Fr2CaZnI6 (P-3m1)

This crystal was built from FrMgI3 (P63/mmc; itself a constructed crystal) by replacing 50% of the Mg by Zn in an ordered pattern, then replacing Mg by Ca.

Method
The geometry is from r2SCAN (our DFT code, 500 eV cutoff) under symmetry constraints. Single-point runs followed with the hybrid HSE06 (our DFT code). Values from PBEsol (our DFT code) follow a separate relaxation.

Computing times, on virtual CPUs of a shared AMD EPYC server
Method | k-points | One run
r2SCAN (our DFT code) | 3×3×4 | 65 s on 1 CPU
PBEsol (our DFT code) | 3×3×4 | 40 s on 1 CPU
r2SCAN+SOC (our DFT code) | 3×3×4 | 33 s on 4 CPUs
HSE06 (our DFT code) | 2×2×2 | 32 s on 2 CPUs
DD-r2SCANH (our DFT code) | 2×2×2 | 55 s on 2 CPUs
One run is the wall time to compute the 10-atom cell from scratch, at fixed geometry with those k-points, plus any analysis of its bands, orbitals and charges, which differs between methods. One run of DD-r2SCANH (our DFT code) leaves out the run for its permittivity.

Spin-orbit coupling is left out of the properties listed below, though the crystal holds I. The formation energy's elemental references include the I2 molecule.

Properties
Property | r2SCAN | HSE06 | PBEsol
Band gap (eV) | 2.56 | 3.13 | 2.05
Formation energy (eV/atom) | −1.589 | n/a | −1.428
Volume per atom (Å³) | 44.07 | n/a | 41.18
Bulk modulus (GPa) | n/a | n/a | 12
Harmonic-mean hole mass (m_e) | 1.08 | n/a | 0.91
Long-wavelength refractive index | 1.90 | n/a | 2.04

In r2SCAN the gap is direct; the valence edge is mainly I p; the conduction edge is mainly Zn s and I p. HLE16 in the program VASP disagrees on the harmonic-mean hole mass, giving 1.73 m_e. The hybrid DD-r2SCANH in our DFT code disagrees on the band gap, giving 4.29 eV.

Stability
At 0 K, r2SCAN finds a vibration that is very soft or unstable.

Structure
data_Fr2CaZnI6
_symmetry_space_group_name_H-M 'P-3m1'
_symmetry_Int_Tables_number 164
_cell_length_a 8.405
_cell_length_b 8.405
_cell_length_c 7.202
_cell_angle_alpha 90
_cell_angle_beta 90
_cell_angle_gamma 120
loop_
_atom_site_label
_atom_site_fract_x
_atom_site_fract_y
_atom_site_fract_z
Zn1 0 0 0
Ca1 0 0 0.5
I1 0.3277 0.1639 0.2289
Fr1 0.3333 0.6667 0.2526